Relaxed structures from a DFT study of As substituting for Si at the coincidence interface of Si-terminated CoSi2(111) with Ru(0001)

They can include metastable forms and reference structures, such as a clean host or a free molecule. Learned potentials proposed many of the starting structures, and made any amorphous part.

A periodic cell (AsCo35Ru52Si69), relaxed in r2SCAN with the first 34 atoms held:
157
Lattice="9.3964 3.255 0 -7.5171 6.51 0 5.6379 -1.085 23.7908" pbc="T T T"
Ru 3.912 2.855 18.976
Ru 2.38 4.944 18.976
Ru 4.955 5.226 18.976
Ru 8.289 0.727 19.127
Ru 1.214 2.445 19.085
Ru 6.659 3.095 19.085
Ru 12.126 3.571 19.127
Ru 7.745 5.472 19.127
Ru 3.374 7.486 19.085
Ru 5.478 0.576 19.239
Ru -0.377 4.727 19.239
Ru 6.146 7.722 19.239
Ru 9.387 3.257 19.702
Si 7.393 1.989 21.032
Si 11.482 2.164 21.032
Si -1.889 5.427 21.043
Si 9.285 5.617 21.032
Si 3.792 1.95 21.06
Si 1.656 5.5 21.06
Si 5.798 5.575 21.06
Co 3.749 4.342 21.362
Co 9.461 1.158 21.522
Co 7.531 4.242 21.522
Co 11.167 4.371 21.522
Co 5.596 1.034 21.928
Co -0.04 4.396 21.928
Co 5.69 7.596 21.928
Si 1.897 3.27 22.482
Si 5.603 3.274 22.482
Si 9.387 3.257 22.494
Si 3.747 6.482 22.482
Si 7.528 0.05 22.628
Si 13.093 3.25 22.628
Si 7.539 6.47 22.628
Si -1.889 5.428 0.126
Si 3.77 2.185 0.172
Si 1.87 5.404 0.173
Si 5.607 5.44 0.172
Si -0.013 2.174 0.365
Si -5.647 5.432 0.365
Si -0.008 8.681 0.365
Co -3.724 4.331 0.974
Co 3.748 4.341 0.962
Co -0.024 4.388 0.975
Co -1.921 7.564 0.975
Co 1.91 1.114 1.077
Co 7.464 4.365 1.077
Co 1.872 7.549 1.077
Si 5.595 3.233 1.785
Si -1.876 3.281 1.816
Si 1.863 3.296 1.785
Si 9.386 3.257 1.814
Si -3.755 6.485 1.815
Si -0.039 6.512 1.817
Si 3.784 6.494 1.784
Si -3.765 4.343 3.309
Si -0.01 4.348 3.308
Si 3.749 4.343 3.29
Si -1.892 7.596 3.309
Si 1.878 1.09 3.361
Si 7.503 4.353 3.361
Si 1.865 7.591 3.361
Co -1.893 3.272 4.112
Co 1.878 3.267 4.077
Co 5.615 3.261 4.078
Co 9.386 3.258 4.095
Co -3.757 6.51 4.111
Co -0.02 6.503 4.112
Co 3.751 6.499 4.076
Si -0.006 2.18 4.827
Si 7.497 2.171 4.827
Si 3.752 8.672 4.827
Si 3.75 2.175 4.881
Si -1.891 5.427 4.899
Si 1.87 5.423 4.881
Si 5.623 5.427 4.88
Si -1.925 3.275 6.401
Si 1.897 3.263 6.372
Si 5.61 3.283 6.374
Si 9.387 3.259 6.374
Si -3.737 6.538 6.4
Si -0.004 6.475 6.401
Si 3.738 6.488 6.372
Co 7.463 2.144 7.111
Co -0.014 2.225 7.111
Co 3.795 8.66 7.11
Co 3.774 2.207 7.216
Co -1.89 5.429 7.228
Co 1.886 5.389 7.216
Co 5.586 5.434 7.216
Si 1.863 1.089 7.825
Si 7.507 4.336 7.825
Si 1.873 7.601 7.825
Si 5.592 1.07 8.01
Si -0.008 4.38 8.009
Si 5.659 7.576 8.009
Si 3.748 4.343 8.067
Si 7.441 2.097 9.341
Si -0.045 2.268 9.341
Si 3.847 8.665 9.34
Si 3.742 2.2 9.505
Si -1.89 5.429 9.493
Si 1.896 5.421 9.503
Si 5.607 5.41 9.504
Co 1.903 7.662 10.05
Co 1.796 1.087 10.05
Co 7.542 4.282 10.051
Co 5.548 1.016 10.463
Co -0.032 4.447 10.463
Co 5.728 7.565 10.463
Co 3.748 4.344 10.624
Si 1.704 3.114 10.931
Si 5.831 3.187 10.93
Si 3.705 6.727 10.93
Si 3.53 0.012 10.962
As 9.384 3.258 10.995
Si 7.607 6.322 10.963
Si 0.107 6.695 10.963
Ru -1.89 5.43 12.281
Ru 1.385 0.988 12.776
Ru 7.832 3.976 12.775
Ru 2.024 8.063 12.775
Ru 4.124 1.195 12.912
Ru 6.724 1.442 12.87
Ru -0.252 3.216 12.871
Ru 0.834 5.587 12.913
Ru 6.285 6.243 12.914
Ru 4.77 8.368 12.87
Ru 2.541 3.457 13.02
Ru 5.117 3.741 13.019
Ru 3.584 5.829 13.02
Ru 2.745 0.244 14.92
Ru 1.119 2.45 14.943
Ru 6.702 3.009 14.942
Ru 9.386 3.256 14.878
Ru 7.799 5.52 14.921
Ru 0.704 7.259 14.921
Ru 3.426 7.566 14.942
Ru 5.508 0.452 14.958
Ru 3.922 2.701 15.029
Ru -0.498 4.763 14.96
Ru 2.243 5.011 15.03
Ru 5.081 5.311 15.03
Ru 6.238 7.811 14.958
Ru 9.507 1.72 17.044
Ru 2.414 3.374 16.967
Ru 5.254 3.671 16.967
Ru 7.992 3.921 17.042
Ru 10.656 4.131 17.044
Ru 3.576 5.984 16.968
Ru 4.072 1.117 17.057
Ru 6.792 1.422 17.082
Ru -0.304 3.166 17.082
Ru -1.89 5.428 17.128
Ru 0.793 5.674 17.056
Ru 6.378 6.236 17.055
Ru 4.755 8.44 17.083

A periodic cell (AsCo35Ru52Si69), relaxed in r2SCAN with the first 34 atoms held:
157
Lattice="9.3964 3.255 0 -7.5171 6.51 0 5.6379 -1.085 23.7908" pbc="T T T"
Ru 3.912 2.855 18.976
Ru 2.38 4.944 18.976
Ru 4.955 5.226 18.976
Ru 8.289 0.727 19.127
Ru 1.214 2.445 19.085
Ru 6.659 3.095 19.085
Ru 12.126 3.571 19.127
Ru 7.745 5.472 19.127
Ru 3.374 7.486 19.085
Ru 5.478 0.576 19.239
Ru -0.377 4.727 19.239
Ru 6.146 7.722 19.239
Ru 9.387 3.257 19.702
Si 7.393 1.989 21.032
Si 11.482 2.164 21.032
Si -1.889 5.427 21.043
Si 9.285 5.617 21.032
Si 3.792 1.95 21.06
Si 1.656 5.5 21.06
Si 5.798 5.575 21.06
Co 3.749 4.342 21.362
Co 9.461 1.158 21.522
Co 7.531 4.242 21.522
Co 11.167 4.371 21.522
Co 5.596 1.034 21.928
Co -0.04 4.396 21.928
Co 5.69 7.596 21.928
Si 1.897 3.27 22.482
Si 5.603 3.274 22.482
Si 9.387 3.257 22.494
Si 3.747 6.482 22.482
Si 7.528 0.05 22.628
Si 13.093 3.25 22.628
Si 7.539 6.47 22.628
Si -1.889 5.428 0.126
Si 3.771 2.185 0.172
Si 1.87 5.404 0.172
Si 5.607 5.44 0.172
Si -0.011 2.173 0.364
Si -5.646 5.431 0.365
Si -0.008 8.681 0.364
Co -3.724 4.331 0.975
Co 3.749 4.342 0.962
Co -0.023 4.387 0.974
Co -1.921 7.564 0.975
Co 1.912 1.113 1.077
Co 7.464 4.365 1.077
Co 1.871 7.549 1.075
Si 5.596 3.233 1.784
Si -1.875 3.281 1.815
Si 1.864 3.296 1.785
Si 9.386 3.256 1.813
Si -3.755 6.485 1.817
Si -0.039 6.512 1.816
Si 3.784 6.495 1.785
Si -3.765 4.343 3.309
Si -0.008 4.347 3.307
Si 3.751 4.343 3.288
Si -1.892 7.596 3.309
Si 1.881 1.09 3.361
Si 7.504 4.353 3.359
Si 1.866 7.59 3.358
Co -1.891 3.272 4.11
Co 1.882 3.267 4.077
Co 5.617 3.262 4.077
Co 9.388 3.257 4.093
Co -3.756 6.509 4.115
Co -0.02 6.502 4.11
Co 3.751 6.498 4.077
Si -0.005 2.18 4.824
Si 7.498 2.169 4.822
Si 3.753 8.672 4.828
Si 3.754 2.174 4.883
Si -1.89 5.426 4.899
Si 1.869 5.423 4.878
Si 5.626 5.429 4.878
Si -1.921 3.276 6.401
Si 1.898 3.261 6.368
Si 5.621 3.284 6.367
Si 9.389 3.257 6.37
Si -3.738 6.535 6.405
Si -0.006 6.473 6.4
Si 3.737 6.493 6.369
Co 7.475 2.149 7.106
Co -0.009 2.227 7.108
Co 3.793 8.655 7.116
Co 3.783 2.208 7.212
Co -1.894 5.422 7.228
Co 1.874 5.387 7.217
Co 5.592 5.438 7.215
Si 1.839 1.071 7.808
Si 7.513 4.339 7.82
Si 1.874 7.597 7.832
Si 5.646 1.056 7.975
Si -0.015 4.37 8.023
Si 3.748 4.392 7.999
Si 5.649 7.579 8.027
Si 7.498 2.126 9.349
Si -0.031 2.219 9.349
Si 3.805 8.696 9.362
As 3.779 2.251 9.521
Si -1.9 5.439 9.493
Si 1.898 5.406 9.515
Si 5.605 5.404 9.513
Co 7.562 4.292 10.043
Co 1.825 1.103 10.061
Co 1.907 7.652 10.061
Co 5.565 1.022 10.477
Co -0.052 4.456 10.464
Co 5.729 7.56 10.47
Co 3.751 4.37 10.66
Si 9.407 3.262 10.932
Si 3.707 6.731 10.93
Si 3.524 -0.022 11.002
Si 1.619 3.104 11.004
Si 5.963 3.187 11.023
Si 7.608 6.313 10.961
Si 0.11 6.701 10.959
Ru -1.893 5.427 12.309
Ru 7.885 3.959 12.745
Ru 1.353 0.962 12.755
Ru 2.019 8.112 12.753
Ru 4.122 1.197 12.92
Ru 6.729 1.438 12.872
Ru -0.261 3.217 12.871
Ru 0.834 5.592 12.912
Ru 6.284 6.241 12.916
Ru 4.763 8.353 12.879
Ru 2.55 3.458 13.034
Ru 5.105 3.744 13.035
Ru 3.582 5.828 13.02
Ru 2.742 0.242 14.921
Ru 1.117 2.447 14.946
Ru 6.706 3.011 14.943
Ru 9.387 3.256 14.872
Ru 7.798 5.516 14.92
Ru 0.706 7.262 14.921
Ru 3.418 7.566 14.946
Ru 5.507 0.453 14.963
Ru 3.921 2.694 15.04
Ru -0.495 4.765 14.961
Ru 2.242 5.017 15.033
Ru 5.081 5.317 15.035
Ru 6.24 7.81 14.959
Ru 9.505 1.723 17.044
Ru 2.412 3.375 16.968
Ru 5.255 3.673 16.968
Ru 7.993 3.921 17.04
Ru 10.656 4.128 17.043
Ru 3.575 5.984 16.97
Ru 4.073 1.115 17.061
Ru 6.793 1.423 17.08
Ru -0.305 3.165 17.08
Ru -1.889 5.428 17.129
Ru 0.792 5.675 17.058
Ru 6.378 6.237 17.058
Ru 4.754 8.44 17.08

A periodic cell (AsCo35Ru52Si69), relaxed in r2SCAN with the first 34 atoms held:
157
Lattice="9.3964 3.255 0 -7.5171 6.51 0 5.6379 -1.085 23.7908" pbc="T T T"
Ru 3.912 2.855 18.976
Ru 2.38 4.944 18.976
Ru 4.955 5.226 18.976
Ru 8.289 0.727 19.127
Ru 1.214 2.445 19.085
Ru 6.659 3.095 19.085
Ru 12.126 3.571 19.127
Ru 7.745 5.472 19.127
Ru 3.374 7.486 19.085
Ru 5.478 0.576 19.239
Ru -0.377 4.727 19.239
Ru 6.146 7.722 19.239
Ru 9.387 3.257 19.702
Si 7.393 1.989 21.032
Si 11.482 2.164 21.032
Si -1.889 5.427 21.043
Si 9.285 5.617 21.032
Si 3.792 1.95 21.06
Si 1.656 5.5 21.06
Si 5.798 5.575 21.06
Co 3.749 4.342 21.362
Co 9.461 1.158 21.522
Co 7.531 4.242 21.522
Co 11.167 4.371 21.522
Co 5.596 1.034 21.928
Co -0.04 4.396 21.928
Co 5.69 7.596 21.928
Si 1.897 3.27 22.482
Si 5.603 3.274 22.482
Si 9.387 3.257 22.494
Si 3.747 6.482 22.482
Si 7.528 0.05 22.628
Si 13.093 3.25 22.628
Si 7.539 6.47 22.628
Si -1.888 5.428 0.126
Si 3.772 2.185 0.171
Si 1.871 5.404 0.172
Si 5.609 5.44 0.172
Si -0.011 2.174 0.365
Si -5.645 5.43 0.365
Si -0.006 8.681 0.364
Co -3.722 4.33 0.974
Co 3.751 4.341 0.961
Co -0.023 4.388 0.974
Co -1.92 7.564 0.975
Co 1.912 1.112 1.077
Co 7.466 4.365 1.077
Co 1.873 7.548 1.076
Si 5.598 3.233 1.784
Si -1.873 3.281 1.816
Si 1.866 3.295 1.781
Si 9.388 3.256 1.814
Si -3.752 6.484 1.814
Si -0.037 6.512 1.816
Si 3.786 6.494 1.783
Si -3.761 4.342 3.308
Si -0.006 4.347 3.308
Si 3.754 4.343 3.288
Si -1.889 7.597 3.309
Si 1.883 1.087 3.36
Si 7.507 4.353 3.361
Si 1.868 7.59 3.36
Co -1.889 3.271 4.111
Co 1.884 3.265 4.07
Co 5.621 3.263 4.077
Co 9.39 3.256 4.094
Co -3.752 6.507 4.109
Co -0.018 6.503 4.11
Co 3.755 6.498 4.074
Si -0.001 2.179 4.823
Si 7.5 2.17 4.83
Si 3.757 8.671 4.829
Si 3.756 2.173 4.875
Si -1.886 5.426 4.9
Si 1.873 5.421 4.873
Si 5.627 5.429 4.88
Si -1.92 3.275 6.403
Si 1.904 3.259 6.365
Si 5.619 3.285 6.371
Si 9.391 3.257 6.373
Si -3.73 6.532 6.401
Si -0.001 6.476 6.401
Si 3.742 6.491 6.37
Co 7.471 2.147 7.117
Co -0.005 2.219 7.103
Co 3.797 8.66 7.113
Co 3.787 2.202 7.208
Co -1.884 5.425 7.231
Co 1.887 5.386 7.201
Co 5.589 5.44 7.217
Si 1.873 1.085 7.819
Si 7.504 4.335 7.83
Si 1.878 7.602 7.827
Si 5.622 1.068 8.01
Si -0.004 4.364 8.011
Si 5.651 7.588 8.02
Si 3.754 4.343 8.06
Si -0.079 2.177 9.315
Si 7.491 2.135 9.361
Si 3.802 8.702 9.357
Si 3.807 2.18 9.47
Si -1.884 5.431 9.494
Si 5.607 5.427 9.502
Si 1.903 5.469 9.461
Co 1.817 1.097 10.047
Co 7.535 4.298 10.074
Co 1.904 7.668 10.061
Co -0.028 4.46 10.45
Co 5.564 1.016 10.47
Co 5.721 7.582 10.463
Co 3.781 4.365 10.588
As 1.723 3.131 10.926
Si 5.844 3.184 10.939
Si 9.39 3.264 10.946
Si 3.702 6.747 10.937
Si 3.536 0.018 10.966
Si 7.606 6.345 10.951
Si 0.119 6.705 10.97
Ru -1.897 5.436 12.292
Ru 1.342 0.945 12.771
Ru 7.869 3.953 12.758
Ru 2.014 8.11 12.752
Ru 4.124 1.198 12.919
Ru 6.723 1.444 12.871
Ru -0.275 3.214 12.883
Ru 0.827 5.594 12.926
Ru 6.286 6.24 12.907
Ru 4.764 8.369 12.867
Ru 5.114 3.742 13.02
Ru 3.58 5.83 13.017
Ru 2.538 3.456 13.058
Ru 2.741 0.241 14.921
Ru 6.7 3.01 14.941
Ru 9.383 3.255 14.872
Ru 7.798 5.517 14.916
Ru 0.701 7.261 14.919
Ru 3.423 7.566 14.938
Ru 5.507 0.451 14.96
Ru 1.113 2.444 14.951
Ru 3.929 2.699 15.035
Ru -0.501 4.761 14.971
Ru 2.244 5.022 15.039
Ru 5.08 5.313 15.028
Ru 6.235 7.81 14.952
Ru 9.506 1.719 17.041
Ru 2.414 3.374 16.968
Ru 5.255 3.674 16.968
Ru 7.99 3.919 17.04
Ru 10.654 4.126 17.046
Ru 3.577 5.987 16.97
Ru 4.072 1.115 17.06
Ru 6.792 1.424 17.08
Ru -0.306 3.165 17.083
Ru -1.892 5.427 17.128
Ru 0.79 5.676 17.06
Ru 6.377 6.236 17.054
Ru 4.752 8.44 17.08

A periodic cell (AsCo35Ru52Si69), relaxed in r2SCAN with the first 34 atoms held:
157
Lattice="9.3964 3.255 0 -7.5171 6.51 0 5.6379 -1.085 23.7908" pbc="T T T"
Ru 3.912 2.855 18.976
Ru 2.38 4.944 18.976
Ru 4.955 5.226 18.976
Ru 8.289 0.727 19.127
Ru 1.214 2.445 19.085
Ru 6.659 3.095 19.085
Ru 12.126 3.571 19.127
Ru 7.745 5.472 19.127
Ru 3.374 7.486 19.085
Ru 5.478 0.576 19.239
Ru -0.377 4.727 19.239
Ru 6.146 7.722 19.239
Ru 9.387 3.257 19.702
Si 7.393 1.989 21.032
Si 11.482 2.164 21.032
Si -1.889 5.427 21.043
Si 9.285 5.617 21.032
Si 3.792 1.95 21.06
Si 1.656 5.5 21.06
Si 5.798 5.575 21.06
Co 3.749 4.342 21.362
Co 9.461 1.158 21.522
Co 7.531 4.242 21.522
Co 11.167 4.371 21.522
Co 5.596 1.034 21.928
Co -0.04 4.396 21.928
Co 5.69 7.596 21.928
Si 1.897 3.27 22.482
Si 5.603 3.274 22.482
Si 9.387 3.257 22.494
Si 3.747 6.482 22.482
Si 7.528 0.05 22.628
Si 13.093 3.25 22.628
Si 7.539 6.47 22.628
Si -1.89 5.426 0.125
Si 3.77 2.183 0.171
Si 1.869 5.402 0.172
Si 5.607 5.438 0.172
Si -0.013 2.171 0.365
Si -5.647 5.429 0.365
Si -0.009 8.679 0.364
Co -3.725 4.328 0.974
Co 3.748 4.339 0.961
Co -0.024 4.385 0.974
Co -1.922 7.561 0.975
Co 1.91 1.11 1.077
Co 7.464 4.362 1.077
Co 1.87 7.546 1.076
Si 5.595 3.23 1.785
Si -1.876 3.279 1.815
Si 1.863 3.293 1.782
Si 9.385 3.253 1.815
Si -3.755 6.482 1.815
Si -0.04 6.508 1.815
Si 3.783 6.492 1.783
Si -3.768 4.337 3.307
Si -0.01 4.341 3.308
Si 3.749 4.338 3.287
Si -1.893 7.591 3.308
Si 1.878 1.082 3.361
Si 7.502 4.348 3.361
Si 1.864 7.585 3.359
Co -1.895 3.267 4.109
Co 1.88 3.261 4.073
Co 5.614 3.256 4.077
Co 9.385 3.251 4.097
Co -3.757 6.503 4.112
Co -0.021 6.496 4.11
Co 3.749 6.492 4.074
Si -0.007 2.175 4.823
Si 7.495 2.164 4.824
Si 3.751 8.664 4.826
Si 3.75 2.167 4.879
Si -1.891 5.42 4.899
Si 1.868 5.415 4.879
Si 5.622 5.423 4.879
Si 9.385 3.243 6.375
Si -1.93 3.271 6.398
Si 1.899 3.251 6.365
Si 5.606 3.274 6.369
Si -3.734 6.526 6.4
Si -0.004 6.471 6.395
Si 3.735 6.478 6.369
Co 7.459 2.127 7.109
Co -0.015 2.213 7.09
Co 3.792 8.642 7.11
Co 3.779 2.2 7.22
Co -1.893 5.422 7.235
Co 1.888 5.372 7.219
Co 5.582 5.435 7.219
Si 1.894 1.054 7.798
Si 7.472 4.301 7.796
Si 1.871 7.586 7.829
Si 5.601 1.068 8.026
Si -0.011 4.41 7.976
Si 5.647 7.579 8.024
Si 3.753 4.336 8.071
As -0.052 2.245 9.344
Si 7.487 2.115 9.355
Si 3.793 8.683 9.355
Si 3.748 2.202 9.511
Si -1.892 5.431 9.502
Si 1.897 5.401 9.51
Si 5.603 5.418 9.508
Co 1.791 1.087 10.043
Co 7.541 4.282 10.047
Co 1.897 7.639 10.059
Co 5.548 1.022 10.468
Co -0.033 4.44 10.476
Co 5.721 7.576 10.467
Co 3.759 4.344 10.631
Si 5.853 3.189 10.939
Si 3.703 6.733 10.937
Si 3.513 0.024 10.966
Si 1.729 3.114 10.97
Si 9.386 3.209 10.993
Si 7.576 6.319 11.018
Si 0.097 6.69 10.961
Ru -1.89 5.433 12.294
Ru 1.36 0.973 12.744
Ru 7.866 3.972 12.744
Ru 2.023 8.09 12.767
Ru 4.127 1.202 12.915
Ru 6.727 1.448 12.867
Ru -0.242 3.216 12.871
Ru 0.838 5.589 12.912
Ru 6.263 6.248 12.937
Ru 4.765 8.375 12.871
Ru 2.553 3.462 13.041
Ru 5.122 3.745 13.023
Ru 3.585 5.832 13.024
Ru 2.743 0.247 14.918
Ru 1.119 2.447 14.945
Ru 6.709 3.013 14.939
Ru 9.387 3.26 14.868
Ru 7.802 5.521 14.922
Ru 0.701 7.262 14.92
Ru 3.428 7.57 14.946
Ru 5.511 0.454 14.958
Ru 3.928 2.699 15.036
Ru -0.497 4.764 14.958
Ru 2.241 5.021 15.036
Ru 5.077 5.306 15.04
Ru 6.234 7.818 14.965
Ru 9.506 1.722 17.041
Ru 2.415 3.376 16.967
Ru 5.258 3.67 16.97
Ru 7.994 3.923 17.04
Ru 10.657 4.131 17.042
Ru 3.574 5.987 16.971
Ru 4.073 1.116 17.058
Ru 6.793 1.425 17.081
Ru -0.303 3.167 17.081
Ru -1.888 5.429 17.129
Ru 0.791 5.675 17.058
Ru 6.377 6.237 17.056
Ru 4.752 8.443 17.082

A periodic cell (AsCo35Ru52Si69), relaxed in r2SCAN with the first 34 atoms held:
157
Lattice="9.3964 3.255 0 -7.5171 6.51 0 5.6379 -1.085 23.7908" pbc="T T T"
Ru 3.912 2.855 18.976
Ru 2.38 4.944 18.976
Ru 4.955 5.226 18.976
Ru 8.289 0.727 19.127
Ru 1.214 2.445 19.085
Ru 6.659 3.095 19.085
Ru 12.126 3.571 19.127
Ru 7.745 5.472 19.127
Ru 3.374 7.486 19.085
Ru 5.478 0.576 19.239
Ru -0.377 4.727 19.239
Ru 6.146 7.722 19.239
Ru 9.387 3.257 19.702
Si 7.393 1.989 21.032
Si 11.482 2.164 21.032
Si -1.889 5.427 21.043
Si 9.285 5.617 21.032
Si 3.792 1.95 21.06
Si 1.656 5.5 21.06
Si 5.798 5.575 21.06
Co 3.749 4.342 21.362
Co 9.461 1.158 21.522
Co 7.531 4.242 21.522
Co 11.167 4.371 21.522
Co 5.596 1.034 21.928
Co -0.04 4.396 21.928
Co 5.69 7.596 21.928
Si 1.897 3.27 22.482
Si 5.603 3.274 22.482
Si 9.387 3.257 22.494
Si 3.747 6.482 22.482
Si 7.528 0.05 22.628
Si 13.093 3.25 22.628
Si 7.539 6.47 22.628
Si -1.889 5.424 0.125
Si 3.771 2.182 0.171
Si 1.871 5.4 0.172
Si 5.607 5.436 0.172
Si -0.012 2.168 0.364
Si -5.646 5.426 0.365
Si -0.007 8.676 0.364
Co -3.724 4.326 0.974
Co 3.749 4.337 0.962
Co -0.023 4.382 0.973
Co -1.921 7.558 0.974
Co 1.911 1.108 1.077
Co 7.465 4.359 1.076
Co 1.872 7.544 1.076
Si 5.597 3.226 1.784
Si 9.386 3.25 1.814
Si -1.874 3.275 1.81
Si 1.865 3.29 1.782
Si -3.755 6.479 1.814
Si -0.038 6.506 1.814
Si 3.784 6.489 1.786
Si -3.766 4.332 3.309
Si -0.008 4.337 3.306
Si 3.752 4.334 3.289
Si -1.891 7.585 3.308
Si 1.88 1.078 3.36
Si 7.505 4.338 3.36
Si 1.868 7.579 3.359
Co 5.617 3.249 4.075
Co 9.39 3.244 4.095
Co -1.892 3.258 4.102
Co 1.882 3.256 4.073
Co -3.757 6.498 4.109
Co -0.017 6.491 4.107
Co 3.751 6.487 4.08
Si -0.004 2.167 4.818
Si 7.499 2.157 4.825
Si 3.755 8.659 4.836
Si 3.753 2.161 4.879
Si -1.889 5.413 4.89
Si 1.869 5.409 4.882
Si 5.625 5.415 4.875
Si 1.899 3.242 6.367
Si 9.396 3.235 6.374
Si -1.923 3.26 6.394
Si 5.617 3.261 6.368
Si -3.737 6.521 6.398
Si -0.001 6.456 6.398
Si 3.733 6.472 6.374
Co 7.473 2.123 7.108
Co -0.01 2.203 7.096
Co 3.799 8.64 7.126
Co 3.78 2.188 7.216
Co -1.889 5.415 7.211
Co 1.877 5.365 7.22
Co 5.585 5.417 7.208
Si 1.874 1.068 7.832
Si 7.511 4.313 7.808
Si 1.876 7.578 7.838
Si 5.611 1.066 8.008
Si -0.018 4.345 8.016
Si 3.737 4.32 8.047
Si 5.658 7.565 8.018
Si 0.005 2.145 9.304
Si 7.503 2.097 9.352
Si 3.81 8.675 9.369
Si 3.758 2.19 9.507
Si 1.888 5.391 9.509
Si 5.563 5.364 9.469
Si -1.887 5.454 9.455
Co 7.545 4.244 10.03
Co 1.822 1.077 10.077
Co 1.916 7.623 10.072
Co 5.563 1.005 10.466
Co -0.055 4.436 10.459
Co 5.757 7.554 10.46
Co 3.749 4.332 10.627
Si 1.697 3.107 10.932
Si 5.845 3.169 10.937
Si 9.394 3.233 10.943
Si 3.731 6.715 10.927
Si 3.553 -0.01 10.963
As 7.615 6.247 10.99
Si 0.107 6.683 10.963
Ru -1.891 5.487 12.386
Ru 1.351 0.961 12.758
Ru 7.879 3.952 12.753
Ru 2.022 8.116 12.765
Ru 4.118 1.21 12.907
Ru 6.73 1.455 12.867
Ru -0.224 3.227 12.889
Ru 0.843 5.599 12.918
Ru 4.764 8.375 12.874
Ru 2.541 3.469 13.018
Ru 5.118 3.748 13.018
Ru 3.587 5.837 13.022
Ru 6.264 6.255 12.956
Ru 2.741 0.249 14.917
Ru 5.507 0.458 14.943
Ru 1.124 2.451 14.943
Ru 6.705 3.015 14.94
Ru 9.386 3.262 14.872
Ru 7.803 5.521 14.928
Ru 0.704 7.267 14.92
Ru 3.424 7.572 14.945
Ru 3.921 2.705 15.028
Ru -0.494 4.772 14.964
Ru 2.244 5.017 15.033
Ru 5.074 5.309 15.036
Ru 6.229 7.823 14.973
Ru 9.506 1.724 17.044
Ru 2.415 3.375 16.967
Ru 5.255 3.669 16.97
Ru 7.993 3.922 17.041
Ru 10.657 4.132 17.045
Ru 3.574 5.987 16.971
Ru 4.073 1.12 17.056
Ru 6.791 1.426 17.079
Ru -0.302 3.168 17.081
Ru -1.889 5.434 17.131
Ru 0.793 5.676 17.057
Ru 6.375 6.238 17.058
Ru 4.751 8.445 17.082
